Relaxed structures: C2/m Al2O3(100) on Pbca PdSe2(001)

2 cells of Al2O3(100) on 1 of PdSe2(001), with [001] along [100]; the film is strained by +3.0% and +1.6% in the plane and −2.3% along its normal. The learned potential PET-MAD placed the film on the substrate, for up to three pairs of terminations. DFT then relaxed up to 6 Å on each side of the interface, with the rest of the substrate held and the rest of the film rigid, and the same atoms of each slab alone.

The strained slab of C2/m Al2O3(100) alone (32 Al and 48 O atoms), relaxed in r2SCAN+rVV10:
80
Lattice="5.7768 0 0 0 5.9009 0 0 0 33.6" pbc="T T F"
O 1.239 1.131 6.575
O 4.534 1.131 6.551
O 1.239 4.081 6.575
O 4.534 4.081 6.551
Al 5.77 2.606 6.803
Al 5.77 5.556 6.803
Al 2.892 1.131 7.323
Al 2.892 4.081 7.323
O 2.908 2.606 8.312
O 2.908 5.556 8.312
O 5.746 2.606 8.612
O 5.746 5.557 8.612
Al 0.008 1.131 9.556
Al 0.008 4.082 9.556
Al 2.805 2.606 10.18
Al 2.805 5.557 10.18
O 1.621 1.131 10.269
O 1.621 4.082 10.269
O 4.175 1.129 10.365
O 4.175 4.08 10.365
O 2.966 2.61 12.098
O 2.966 5.56 12.098
O 5.549 2.599 12.214
O 5.549 5.55 12.214
Al 4.351 1.124 12.261
Al 4.351 4.075 12.261
Al 1.379 2.599 12.97
Al 1.379 5.549 12.97
O 1.438 1.124 13.928
O 1.438 4.074 13.928
O 4.232 1.133 14.105
O 4.232 4.084 14.105
Al 4.288 2.609 15.063
Al 4.288 5.559 15.063
Al 1.316 1.13 15.77
O 0.119 2.606 15.818
Al 1.316 4.081 15.77
O 0.119 5.557 15.818
O 2.701 2.601 15.934
O 2.701 5.551 15.934
O 1.499 1.134 17.668
O 1.499 4.085 17.668
O 4.082 1.124 17.784
Al 2.884 2.6 17.831
O 4.082 4.074 17.784
Al 2.884 5.55 17.831
Al 5.688 1.123 18.54
Al 5.688 4.074 18.54
O 5.747 2.599 19.497
O 5.747 5.55 19.497
O 2.765 2.608 19.674
O 2.765 5.559 19.674
Al 2.821 1.134 20.633
Al 2.821 4.084 20.633
Al 5.625 2.606 21.34
Al 5.625 5.556 21.34
O 4.428 1.131 21.388
O 4.428 4.082 21.388
O 1.233 1.126 21.503
O 1.233 4.076 21.503
O 0.021 2.604 23.232
O 0.021 5.554 23.232
O 2.579 2.601 23.327
O 2.579 5.551 23.327
Al 1.395 1.126 23.425
Al 1.395 4.076 23.425
Al 4.19 2.602 24.046
Al 4.19 5.552 24.046
O 4.227 1.127 24.988
O 4.227 4.077 24.988
O 1.293 1.125 25.294
O 1.293 4.075 25.294
Al 1.309 2.6 26.282
Al 1.309 5.551 26.282
Al 4.207 1.127 26.797
Al 4.207 4.077 26.797
O 2.964 2.6 27.033
O 2.964 5.551 27.033
O 5.44 2.601 27.052
O 5.44 5.551 27.052
